Relaxed structures from a DFT study of these cases:
- a 2-atom Mo cluster on α-cristobalite SiO2(101) with 4.9 NH2 per nm²
- a single Mo adatom on α-cristobalite SiO2(101) with 4.9 NH2 per nm²
- a 3-atom Mo cluster on α-cristobalite SiO2(101) with 4.9 NH2 per nm²
- a 4-atom Mo cluster on α-cristobalite SiO2(101) with 4.9 NH2 per nm²
- a 5-atom Mo cluster on α-cristobalite SiO2(101) with 4.9 NH2 per nm²
- a 6-atom Mo cluster on α-cristobalite SiO2(101) with 4.9 NH2 per nm²

They can include metastable forms and reference structures, such as a clean host or a free molecule. Learned potentials proposed many of the starting structures, and made any amorphous part.

A slab (H24Mo2N8O56Si32), relaxed in r2SCAN+rVV10 with the first 40 atoms held:
122
Lattice="12.8567 0 0 -2.0524 12.6918 0 0 0 27.6" pbc="T T F"
H 7.08 2.814 2
H 3.353 5.987 2
H -0.375 9.16 2
H 8.755 12.333 2
H 1.73 0.184 2.474
H 10.859 3.357 2.474
H 7.132 6.53 2.474
H 3.405 9.703 2.474
O 5.86 1.102 3.332
O 2.133 4.275 3.332
O 11.262 7.448 3.332
O 7.535 10.621 3.332
Si 6.589 2.542 3.355
Si 2.862 5.715 3.355
Si -0.866 8.888 3.355
Si 8.264 12.061 3.355
Si 2.254 0.294 3.843
O 9.267 0.518 3.774
Si 11.383 3.467 3.843
O 5.539 3.691 3.774
Si 7.656 6.64 3.843
O 1.812 6.864 3.774
Si 3.929 9.813 3.843
O 10.941 10.037 3.774
O 0 2.816 3.898
O 9.129 5.989 3.898
O 5.402 9.162 3.898
O 1.675 12.335 3.898
Si 5.232 0.017 4.345
O 2.383 1.84 4.29
Si 1.505 3.19 4.345
O 11.512 5.013 4.29
Si 10.634 6.363 4.345
O 7.785 8.186 4.29
Si 6.907 9.536 4.345
O 4.058 11.359 4.29
O 7.806 2.578 4.414
O 4.078 5.75 4.414
O 0.351 8.923 4.414
O 9.48 12.096 4.414
Si 5.37 4.893 4.845
Si 1.653 8.07 4.841
Si 9.104 1.719 4.855
O 10.407 2.676 4.864
O 6.683 5.837 4.868
O 2.955 9.023 4.863
Si 10.777 11.236 4.851
O -0.776 12.192 4.864
O 5.277 0.663 5.819
O 1.527 3.803 5.84
O 10.698 6.958 5.848
O 6.949 10.175 5.823
O 5.089 4.335 6.333
O 1.467 7.497 6.336
O 10.578 10.634 6.336
O 8.916 1.16 6.359
Si 4.677 0.423 7.293
Si 0.964 3.556 7.327
Si 10.105 6.749 7.331
O 5.614 8.495 7.321
Si 6.367 9.927 7.302
O 1.813 11.717 7.293
O 0.16 2.162 7.385
O 9.32 5.336 7.383
O 3.667 1.628 7.653
O -0.042 4.767 7.715
O 9.094 7.955 7.658
O 5.327 11.105 7.663
O 7.176 3.804 7.793
Si 5.707 4.478 7.813
Si 2.068 7.716 7.819
Si -1.685 10.8 7.833
Si 9.47 1.314 7.874
O -0.212 10.149 7.939
O 10.952 0.7 8
O 3.519 7.031 7.957
O 2.2 9.268 8.236
O -1.562 12.359 8.232
O 9.54 2.878 8.32
Si 8.64 4.219 8.324
O 5.87 6.018 8.283
O 5.869 0.411 8.38
Si 12.486 1.026 8.419
O 2.161 3.601 8.411
O 11.291 6.754 8.447
Si 5.043 7.413 8.38
O 7.574 9.951 8.375
Si 1.294 10.61 8.351
Si 3.469 2.733 8.826
Si -0.199 5.956 8.79
O 1.041 6.984 8.832
Si 8.873 9.087 8.809
Si 5.124 12.242 8.81
O 8.478 0.512 8.862
O 4.775 3.696 8.877
O 10.191 10.032 8.868
N 8.551 4.876 9.931
N 5.258 8.06 9.94
N 1.482 11.259 9.914
N -0.11 1.528 10.027
H 8.379 5.883 9.966
H 5.077 9.05 10.083
H 1.293 12.247 10.055
N 3.221 2.008 10.34
N 8.599 8.343 10.313
N 4.891 11.516 10.331
N -0.286 5.239 10.376
H 12.106 2.207 10.453
H 0.336 4.437 10.467
H 7.892 4.413 10.552
H 7.632 8.311 10.616
H 3.92 11.41 10.606
H -0.021 0.768 10.691
H 2.26 1.952 10.658
H 4.938 7.529 10.737
H 1.164 10.725 10.71
H 3.861 2.182 11.098
Mo 10.507 4.399 11.127
H -0.035 5.873 11.13
H 9.225 8.501 11.085
H 5.45 11.846 11.104
Mo 10.432 3.178 12.704

A slab (H24Mo2N8O56Si32), relaxed in r2SCAN+rVV10 with the first 40 atoms held:
122
Lattice="12.8567 0 0 -2.0524 12.6918 0 0 0 27.6" pbc="T T F"
H 7.08 2.814 2
H 3.353 5.987 2
H -0.375 9.16 2
H 8.755 12.333 2
H 1.73 0.184 2.474
H 10.859 3.357 2.474
H 7.132 6.53 2.474
H 3.405 9.703 2.474
O 5.86 1.102 3.332
O 2.133 4.275 3.332
O 11.262 7.448 3.332
O 7.535 10.621 3.332
Si 6.589 2.542 3.355
Si 2.862 5.715 3.355
Si -0.866 8.888 3.355
Si 8.264 12.061 3.355
Si 2.254 0.294 3.843
O 9.267 0.518 3.774
Si 11.383 3.467 3.843
O 5.539 3.691 3.774
Si 7.656 6.64 3.843
O 1.812 6.864 3.774
Si 3.929 9.813 3.843
O 10.941 10.037 3.774
O 0 2.816 3.898
O 9.129 5.989 3.898
O 5.402 9.162 3.898
O 1.675 12.335 3.898
Si 5.232 0.017 4.345
O 2.383 1.84 4.29
Si 1.505 3.19 4.345
O 11.512 5.013 4.29
Si 10.634 6.363 4.345
O 7.785 8.186 4.29
Si 6.907 9.536 4.345
O 4.058 11.359 4.29
O 7.806 2.578 4.414
O 4.078 5.75 4.414
O 0.351 8.923 4.414
O 9.48 12.096 4.414
Si 9.108 1.724 4.84
Si 5.374 4.89 4.845
Si 1.648 8.06 4.848
Si 10.775 11.24 4.844
O 10.409 2.679 4.863
O 6.677 5.848 4.864
O 2.951 9.02 4.866
O -0.771 12.186 4.868
O 1.567 3.855 5.811
O 10.69 7.022 5.817
O 5.267 0.598 5.852
O 6.898 10.144 5.851
O 8.941 1.151 6.336
O 5.178 4.272 6.323
O 1.462 7.431 6.321
O 10.525 10.68 6.337
O 0.317 2.152 7.32
Si 1.024 3.604 7.304
O 9.292 5.387 7.283
Si 10.119 6.772 7.3
Si 4.742 0.455 7.37
Si 6.403 9.982 7.38
O 5.636 8.568 7.533
O 1.938 11.732 7.565
O 3.731 1.671 7.673
O -0.05 4.748 7.68
O 9.121 7.971 7.705
Si 9.604 1.381 7.793
Si 5.82 4.463 7.794
Si 2.047 7.629 7.816
O -0.205 10.166 7.779
Si -1.674 10.832 7.802
O 5.434 11.209 7.79
O 11.062 0.708 7.883
O 7.287 3.793 7.871
O 3.532 6.997 7.929
O 5.977 6.041 8.125
O 9.731 2.943 8.187
O 2.158 9.2 8.153
Si 8.784 4.25 8.312
O -1.514 12.369 8.276
O 5.985 0.552 8.409
Si 12.574 1.073 8.361
O 2.238 3.677 8.365
O 11.313 6.753 8.384
Si 5.04 7.336 8.383
O 7.662 10.04 8.396
Si 1.26 10.518 8.374
Si 3.529 2.806 8.824
Si -0.232 5.897 8.816
O 1.073 6.857 8.844
Si 8.924 9.124 8.822
O 8.628 0.664 8.856
O 4.848 3.756 8.876
O 10.258 10.049 8.875
Si 5.254 12.427 8.85
N -0.104 1.712 9.928
N 8.923 4.876 9.897
H -0.27 2.702 10.078
H 8.527 5.796 10.054
N 5.048 7.685 10.088
N 1.068 10.912 10.061
N 3.286 2.106 10.346
N 8.559 8.419 10.338
H 1.311 11.875 10.301
N -0.449 5.207 10.355
H 0.126 10.744 10.408
H 5.957 7.525 10.517
N 5.124 11.961 10.513
H 2.33 1.927 10.626
H 4.349 7.168 10.622
H 12.437 1.177 10.723
H 8.675 4.267 10.664
H 11.447 5.093 10.653
Mo 4.395 9.802 10.759
H 9.336 8.031 10.86
H 7.996 8.985 10.962
H 4.28 12.258 11.013
H 3.871 2.347 11.128
H 0.129 5.547 11.11
H 5.94 12.189 11.073
Mo 2.593 9.927 11.561

A slab (H24Mo2N8O56Si32), relaxed in r2SCAN+rVV10 with the first 40 atoms held:
122
Lattice="12.8567 0 0 -2.0524 12.6918 0 0 0 27.6" pbc="T T F"
H 7.08 2.814 2
H 3.353 5.987 2
H -0.375 9.16 2
H 8.755 12.333 2
H 1.73 0.184 2.474
H 10.859 3.357 2.474
H 7.132 6.53 2.474
H 3.405 9.703 2.474
O 5.86 1.102 3.332
O 2.133 4.275 3.332
O 11.262 7.448 3.332
O 7.535 10.621 3.332
Si 6.589 2.542 3.355
Si 2.862 5.715 3.355
Si -0.866 8.888 3.355
Si 8.264 12.061 3.355
Si 2.254 0.294 3.843
O 9.267 0.518 3.774
Si 11.383 3.467 3.843
O 5.539 3.691 3.774
Si 7.656 6.64 3.843
O 1.812 6.864 3.774
Si 3.929 9.813 3.843
O 10.941 10.037 3.774
O 0 2.816 3.898
O 9.129 5.989 3.898
O 5.402 9.162 3.898
O 1.675 12.335 3.898
Si 5.232 0.017 4.345
O 2.383 1.84 4.29
Si 1.505 3.19 4.345
O 11.512 5.013 4.29
Si 10.634 6.363 4.345
O 7.785 8.186 4.29
Si 6.907 9.536 4.345
O 4.058 11.359 4.29
O 7.806 2.578 4.414
O 4.078 5.75 4.414
O 0.351 8.923 4.414
O 9.48 12.096 4.414
Si 9.103 1.721 4.839
Si 5.374 4.892 4.845
Si 1.65 8.067 4.847
O 10.408 2.674 4.867
O 6.681 5.845 4.866
O 2.955 9.019 4.866
Si 10.78 11.238 4.855
O -0.774 12.193 4.865
O 5.278 0.657 5.82
O 1.556 3.811 5.837
O 10.681 6.974 5.839
O 6.901 10.165 5.838
O 8.886 1.128 6.321
O 5.155 4.308 6.332
O 1.444 7.495 6.341
O 10.601 10.665 6.357
Si 4.712 0.379 7.298
O 0.267 2.082 7.316
Si 1.01 3.516 7.325
O 9.37 5.266 7.34
Si 10.11 6.703 7.321
O 5.628 8.435 7.342
Si 6.374 9.868 7.335
O 1.939 11.624 7.319
O 3.659 1.532 7.686
O -0.037 4.674 7.739
O 9.062 7.87 7.692
O 11.019 0.609 7.806
Si 9.548 1.254 7.787
O 7.26 3.792 7.841
Si 5.774 4.425 7.817
Si 2.048 7.622 7.835
O 5.317 10.996 7.821
O 3.522 6.964 7.896
O -0.171 10.162 7.939
Si -1.656 10.787 7.858
O 9.663 2.804 8.248
O 5.946 0.442 8.343
Si 8.76 4.139 8.329
O 5.903 5.967 8.296
O 2.182 9.162 8.32
Si 12.497 1.008 8.354
O 2.202 3.546 8.417
O 11.314 6.737 8.402
Si 5.033 7.33 8.365
O 7.612 9.91 8.369
Si 1.346 10.552 8.381
O -1.557 12.326 8.351
O 8.6 0.427 8.799
Si 3.504 2.672 8.84
O 4.825 3.614 8.835
Si -0.244 5.862 8.818
O 1.062 6.825 8.837
Si 8.9 9.033 8.817
Si 5.171 12.273 8.812
O 10.23 9.958 8.857
N 12.549 1.682 9.92
N 1.547 11.227 9.934
H 12.094 2.583 10.03
N 8.741 4.657 9.988
N 5.184 7.931 9.961
H 8.528 5.646 10.122
H 1.333 12.215 10.059
H 4.654 8.768 10.171
N -0.566 5.169 10.348
N 3.312 1.978 10.373
N 8.646 8.343 10.353
H 9.626 4.469 10.455
N 4.9 11.914 10.479
H 7.676 8.226 10.621
H 12.268 1.086 10.687
H 5.043 7.256 10.702
H 1.217 10.705 10.733
H 3.926 11.701 10.686
H 2.389 1.957 10.782
H 0.195 4.662 10.781
H 5.501 11.216 10.902
H 11.872 5.777 11.039
H 4.046 2.104 11.062
H 9.196 8.668 11.132
Mo 7.197 3.229 11.233
Mo 7.818 1.35 11.596

A slab (H24Mo2N8O56Si32), relaxed in r2SCAN+rVV10 with the first 40 atoms held:
122
Lattice="12.8567 0 0 -2.0524 12.6918 0 0 0 27.6" pbc="T T F"
H 7.08 2.814 2
H 3.353 5.987 2
H -0.375 9.16 2
H 8.755 12.333 2
H 1.73 0.184 2.474
H 10.859 3.357 2.474
H 7.132 6.53 2.474
H 3.405 9.703 2.474
O 5.86 1.102 3.332
O 2.133 4.275 3.332
O 11.262 7.448 3.332
O 7.535 10.621 3.332
Si 6.589 2.542 3.355
Si 2.862 5.715 3.355
Si -0.866 8.888 3.355
Si 8.264 12.061 3.355
Si 2.254 0.294 3.843
O 9.267 0.518 3.774
Si 11.383 3.467 3.843
O 5.539 3.691 3.774
Si 7.656 6.64 3.843
O 1.812 6.864 3.774
Si 3.929 9.813 3.843
O 10.941 10.037 3.774
O 0 2.816 3.898
O 9.129 5.989 3.898
O 5.402 9.162 3.898
O 1.675 12.335 3.898
Si 5.232 0.017 4.345
O 2.383 1.84 4.29
Si 1.505 3.19 4.345
O 11.512 5.013 4.29
Si 10.634 6.363 4.345
O 7.785 8.186 4.29
Si 6.907 9.536 4.345
O 4.058 11.359 4.29
O 7.806 2.578 4.414
O 4.078 5.75 4.414
O 0.351 8.923 4.414
O 9.48 12.096 4.414
Si 9.105 1.721 4.848
Si 5.379 4.896 4.843
Si 1.646 8.063 4.848
Si 10.776 11.234 4.846
O 10.41 2.672 4.865
O 6.681 5.85 4.864
O 2.951 9.018 4.865
O -0.776 12.191 4.866
O 5.248 0.635 5.847
O 1.552 3.807 5.835
O 10.674 7.006 5.821
O 6.942 10.168 5.83
O 8.901 1.149 6.342
O 5.194 4.322 6.338
O 1.426 7.47 6.331
O 10.564 10.617 6.32
Si 4.676 0.39 7.336
Si 0.942 3.589 7.309
O 9.324 5.337 7.316
Si 10.091 6.761 7.302
O 5.542 8.516 7.305
Si 6.353 9.913 7.306
O 0.173 2.168 7.35
O 1.869 11.654 7.357
O -0.08 4.787 7.642
O 9.05 7.939 7.666
O 5.347 11.115 7.695
Si 9.474 1.325 7.843
O 3.657 1.574 7.755
Si 5.787 4.51 7.83
Si 2.028 7.629 7.823
Si -1.719 10.793 7.82
O 3.498 6.969 7.895
O -0.246 10.139 7.935
O 10.938 0.652 7.963
O 7.249 3.849 7.961
O 2.163 9.19 8.232
O -1.584 12.363 8.177
Si 12.463 1.032 8.35
O 9.617 2.874 8.278
O 5.902 6.062 8.268
Si 4.997 7.403 8.347
O 5.862 0.417 8.442
O 2.136 3.612 8.408
Si 8.771 4.252 8.381
O 11.295 6.79 8.378
O 7.534 9.914 8.405
Si 1.262 10.533 8.354
O 8.464 0.568 8.849
Si 3.468 2.79 8.808
O 4.77 3.745 8.827
Si -0.264 5.914 8.804
Si 8.857 9.068 8.82
O 10.151 10.041 8.847
Si 5.138 12.258 8.819
O 1.051 6.864 8.86
N 8.987 4.899 9.938
N 5.128 8.043 9.926
N -0.142 1.565 9.962
N 1.265 11.18 9.952
H -0.124 2.567 10.135
H 8.827 5.891 10.09
H 4.652 8.924 10.09
N -0.471 5.161 10.315
H 2.195 11.405 10.298
N 4.86 11.514 10.332
N 3.224 2.189 10.411
N 8.648 8.358 10.351
H 11.423 4.958 10.561
H 12.194 1.116 10.712
H 8.694 4.366 10.743
H 4.931 7.414 10.693
H 7.69 8.264 10.666
H 0.828 10.597 10.669
H 5.634 10.968 10.693
Mo 1.814 0.247 10.914
H 4.072 1.923 10.901
H 2.721 2.826 11.023
H 0.026 5.532 11.111
H 9.252 8.657 11.102
H 4.517 12.102 11.081
Mo -0.559 12.502 12.836

A slab (H24Mo2N8O56Si32), relaxed in PBEsol with the first 40 atoms held:
122
Lattice="12.8567 0 0 -2.0524 12.6918 0 0 0 27.6" pbc="T T F"
H 7.08 2.814 2
H 3.353 5.987 2
H -0.375 9.16 2
H 8.755 12.333 2
H 1.73 0.184 2.474
H 10.859 3.357 2.474
H 7.132 6.53 2.474
H 3.405 9.703 2.474
O 5.86 1.102 3.332
O 2.133 4.275 3.332
O 11.262 7.448 3.332
O 7.535 10.621 3.332
Si 6.589 2.542 3.355
Si 2.862 5.715 3.355
Si -0.866 8.888 3.355
Si 8.264 12.061 3.355
Si 2.254 0.294 3.843
O 9.267 0.518 3.774
Si 11.383 3.467 3.843
O 5.539 3.691 3.774
Si 7.656 6.64 3.843
O 1.812 6.864 3.774
Si 3.929 9.813 3.843
O 10.941 10.037 3.774
O 0 2.816 3.898
O 9.129 5.989 3.898
O 5.402 9.162 3.898
O 1.675 12.335 3.898
Si 5.232 0.017 4.345
O 2.383 1.84 4.29
Si 1.505 3.19 4.345
O 11.512 5.013 4.29
Si 10.634 6.363 4.345
O 7.785 8.186 4.29
Si 6.907 9.536 4.345
O 4.058 11.359 4.29
O 7.806 2.578 4.414
O 4.078 5.75 4.414
O 0.351 8.923 4.414
O 9.48 12.096 4.414
Si 9.111 1.724 4.854
O 10.416 2.68 4.88
Si 5.377 4.889 4.861
O 6.683 5.85 4.881
Si 1.65 8.059 4.86
O 2.957 9.02 4.884
Si 10.779 11.24 4.859
O -0.764 12.188 4.884
O 1.572 3.851 5.819
O 10.684 7.019 5.827
O 5.266 0.586 5.866
O 6.892 10.131 5.865
O 1.441 7.437 6.343
O 8.943 1.164 6.364
O 5.188 4.287 6.356
O 10.535 10.697 6.369
O 0.295 2.154 7.34
Si 1.011 3.607 7.313
O 9.261 5.398 7.315
Si 10.101 6.782 7.315
Si 4.731 0.456 7.389
Si 6.375 9.981 7.397
O 5.587 8.571 7.553
O 1.911 11.737 7.599
O 3.718 1.686 7.668
O -0.068 4.766 7.656
O 9.108 7.998 7.707
Si 9.585 1.401 7.838
O 5.416 11.231 7.783
Si 5.797 4.479 7.852
Si 2.015 7.628 7.851
O -0.221 10.17 7.874
Si -1.688 10.853 7.855
O 11.044 0.718 7.961
O 7.266 3.805 7.968
O 3.498 6.978 7.973
O 5.954 6.059 8.206
O 2.152 9.2 8.2
O 9.72 2.964 8.251
O -1.524 12.39 8.349
Si 12.562 1.102 8.424
O 2.215 3.692 8.391
Si 8.773 4.278 8.381
O 11.294 6.77 8.41
Si 4.998 7.353 8.44
O 7.623 10.035 8.436
Si 1.26 10.526 8.443
O 5.961 0.56 8.451
Si 3.501 2.797 8.848
Si -0.259 5.883 8.829
O 8.601 0.681 8.901
O 4.817 3.76 8.931
O 1.043 6.858 8.897
Si 8.901 9.128 8.855
O 10.228 10.07 8.927
Si 5.234 12.422 8.884
N -0.083 1.772 9.982
N 8.958 4.922 9.961
H -0.258 2.78 10.104
H 8.616 5.881 10.098
N 1.116 10.92 10.146
N 4.984 7.717 10.152
N 3.215 2.051 10.348
N -0.522 5.126 10.341
N 8.548 8.409 10.376
H 1.363 11.9 10.369
H 0.169 10.756 10.509
H 2.225 1.904 10.575
H 11.338 5.04 10.576
H 5.883 7.5 10.604
N 5.129 11.958 10.556
H 8.656 4.339 10.742
H 4.237 7.234 10.677
H 12.423 1.254 10.787
Mo 4.425 9.832 10.771
H 7.869 8.931 10.938
H 9.346 8.162 10.964
H 0.014 5.47 11.136
H 4.256 12.208 11.069
H 5.951 12.213 11.116
H 3.769 2.296 11.164
Mo 2.658 9.994 11.593

A slab (H24Mo2N8O56Si32), relaxed in rev-vdW-DF2 with the first 40 atoms held:
122
Lattice="12.8567 0 0 -2.0524 12.6918 0 0 0 27.6" pbc="T T F"
H 7.08 2.814 2
H 3.353 5.987 2
H -0.375 9.16 2
H 8.755 12.333 2
H 1.73 0.184 2.474
H 10.859 3.357 2.474
H 7.132 6.53 2.474
H 3.405 9.703 2.474
O 5.86 1.102 3.332
O 2.133 4.275 3.332
O 11.262 7.448 3.332
O 7.535 10.621 3.332
Si 6.589 2.542 3.355
Si 2.862 5.715 3.355
Si -0.866 8.888 3.355
Si 8.264 12.061 3.355
Si 2.254 0.294 3.843
O 9.267 0.518 3.774
Si 11.383 3.467 3.843
O 5.539 3.691 3.774
Si 7.656 6.64 3.843
O 1.812 6.864 3.774
Si 3.929 9.813 3.843
O 10.941 10.037 3.774
O 0 2.816 3.898
O 9.129 5.989 3.898
O 5.402 9.162 3.898
O 1.675 12.335 3.898
Si 5.232 0.017 4.345
O 2.383 1.84 4.29
Si 1.505 3.19 4.345
O 11.512 5.013 4.29
Si 10.634 6.363 4.345
O 7.785 8.186 4.29
Si 6.907 9.536 4.345
O 4.058 11.359 4.29
O 7.806 2.578 4.414
O 4.078 5.75 4.414
O 0.351 8.923 4.414
O 9.48 12.096 4.414
Si 9.109 1.721 4.858
O 10.417 2.68 4.89
Si 5.375 4.886 4.865
O 6.685 5.849 4.891
Si 1.649 8.056 4.866
O 2.959 9.02 4.893
Si 10.777 11.236 4.863
O -0.763 12.187 4.894
O 1.567 3.857 5.823
O 10.687 7.026 5.83
O 5.275 0.607 5.862
O 6.897 10.146 5.865
O 1.443 7.419 6.346
O 8.93 1.135 6.359
O 5.171 4.262 6.351
O 10.52 10.666 6.362
O 0.302 2.144 7.345
Si 1.01 3.607 7.322
O 9.287 5.375 7.312
Si 10.105 6.777 7.319
Si 4.726 0.451 7.381
Si 6.385 9.977 7.399
O 5.618 8.549 7.545
O 1.923 11.714 7.556
O 3.696 1.667 7.679
O -0.078 4.757 7.687
O 9.087 7.976 7.719
Si 9.604 1.359 7.825
Si 5.821 4.441 7.833
Si 2.044 7.608 7.848
O -0.205 10.117 7.821
Si -1.672 10.814 7.837
O 5.394 11.203 7.806
O 11.062 0.66 7.914
O 7.29 3.751 7.907
O 3.527 6.944 7.951
O 9.758 2.927 8.229
O 5.998 6.025 8.181
O 2.191 9.186 8.194
O -1.483 12.358 8.316
Si 12.575 1.056 8.402
O 2.22 3.692 8.405
Si 8.791 4.232 8.356
O 11.297 6.779 8.423
Si 5.034 7.317 8.421
O 7.634 10.047 8.444
Si 1.269 10.502 8.405
O 5.953 0.556 8.456
O 8.617 0.652 8.9
Si 3.506 2.792 8.859
O 4.843 3.735 8.927
Si -0.253 5.893 8.852
O 1.066 6.851 8.902
Si 8.903 9.119 8.864
O 10.249 10.044 8.925
Si 5.229 12.416 8.89
N -0.11 1.697 9.98
N 8.929 4.854 9.953
H -0.302 2.693 10.133
H 8.535 5.784 10.115
N 5.018 7.674 10.14
N 1.091 10.915 10.105
H 1.328 11.894 10.326
N 3.251 2.059 10.375
N -0.493 5.169 10.385
N 8.545 8.401 10.389
H 0.138 10.753 10.452
H 2.279 1.891 10.644
H 5.927 7.488 10.582
N 5.108 11.955 10.571
H 8.663 4.234 10.717
H 11.385 5.064 10.662
H 4.3 7.146 10.658
H 12.419 1.146 10.772
Mo 4.39 9.797 10.835
H 9.341 8.06 10.93
H 7.943 8.958 11
H 5.947 12.187 11.115
H 4.274 12.297 11.077
H 3.835 2.295 11.171
H 0.077 5.503 11.16
Mo 2.604 9.932 11.626

A slab (H24Mo2N8O56Si32), relaxed in PBEsol with the first 40 atoms held:
122
Lattice="12.8567 0 0 -2.0524 12.6918 0 0 0 27.6" pbc="T T F"
H 7.08 2.814 2
H 3.353 5.987 2
H -0.375 9.16 2
H 8.755 12.333 2
H 1.73 0.184 2.474
H 10.859 3.357 2.474
H 7.132 6.53 2.474
H 3.405 9.703 2.474
O 5.86 1.102 3.332
O 2.133 4.275 3.332
O 11.262 7.448 3.332
O 7.535 10.621 3.332
Si 6.589 2.542 3.355
Si 2.862 5.715 3.355
Si -0.866 8.888 3.355
Si 8.264 12.061 3.355
Si 2.254 0.294 3.843
O 9.267 0.518 3.774
Si 11.383 3.467 3.843
O 5.539 3.691 3.774
Si 7.656 6.64 3.843
O 1.812 6.864 3.774
Si 3.929 9.813 3.843
O 10.941 10.037 3.774
O 0 2.816 3.898
O 9.129 5.989 3.898
O 5.402 9.162 3.898
O 1.675 12.335 3.898
Si 5.232 0.017 4.345
O 2.383 1.84 4.29
Si 1.505 3.19 4.345
O 11.512 5.013 4.29
Si 10.634 6.363 4.345
O 7.785 8.186 4.29
Si 6.907 9.536 4.345
O 4.058 11.359 4.29
O 7.806 2.578 4.414
O 4.078 5.75 4.414
O 0.351 8.923 4.414
O 9.48 12.096 4.414
Si 9.108 1.721 4.861
O 10.417 2.673 4.882
Si 5.382 4.895 4.858
O 6.688 5.851 4.881
Si 1.649 8.063 4.863
O 2.958 9.019 4.881
Si 10.779 11.234 4.862
O -0.769 12.191 4.883
O 1.554 3.799 5.847
O 10.676 7.002 5.83
O 6.939 10.159 5.843
O 5.25 0.624 5.862
O 8.899 1.164 6.368
O 5.195 4.331 6.366
O 1.428 7.483 6.362
O 10.557 10.644 6.356
Si 0.927 3.577 7.321
O 9.296 5.335 7.331
Si 10.075 6.758 7.311
O 5.512 8.518 7.34
Si 6.339 9.913 7.323
Si 4.661 0.376 7.352
O 0.15 2.152 7.357
O 1.842 11.639 7.365
O -0.1 4.785 7.637
O 9.028 7.946 7.652
O 5.338 11.132 7.697
O 3.642 1.574 7.758
Si 9.454 1.347 7.885
Si 5.766 4.52 7.877
Si 2.002 7.635 7.876
Si 11.109 10.8 7.877
O 10.914 0.657 8.031
O 7.229 3.853 8.04
O 3.475 6.971 7.979
O -0.273 10.142 8.001
O 9.609 2.893 8.341
O 5.885 6.072 8.335
O 2.135 9.194 8.317
O -1.612 12.367 8.288
Si 12.439 1.058 8.415
O 2.11 3.606 8.442
Si 8.757 4.276 8.44
O 11.272 6.793 8.404
Si 4.98 7.421 8.415
O 7.513 9.92 8.439
Si 1.239 10.55 8.412
O 5.827 0.401 8.489
Si 3.445 2.774 8.838
Si -0.292 5.892 8.825
Si 8.83 9.045 8.842
Si 5.124 12.254 8.849
O 8.434 0.59 8.893
O 4.743 3.747 8.873
O 1.022 6.851 8.907
O 10.123 10.026 8.9
N -0.13 1.642 10.008
N 9.009 4.953 9.988
N 5.149 8.077 9.991
N 1.26 11.25 9.996
H 8.842 5.963 10.116
H 4.71 8.993 10.138
H -0.125 2.664 10.153
N -0.538 5.098 10.319
H 2.207 11.485 10.318
N 3.192 2.147 10.437
N 8.586 8.277 10.35
N 4.874 11.486 10.364
H 11.321 4.938 10.517
H 7.598 8.206 10.615
H 5.694 10.992 10.727
Mo 1.746 0.239 10.813
H 12.261 1.185 10.809
H 8.685 4.434 10.803
H 4.9 7.461 10.766
H 0.814 10.707 10.759
H 4.042 1.867 10.935
H 2.677 2.778 11.06
H -0.072 5.479 11.14
H 9.154 8.598 11.135
H 4.508 12.071 11.117
Mo -0.682 12.441 12.648
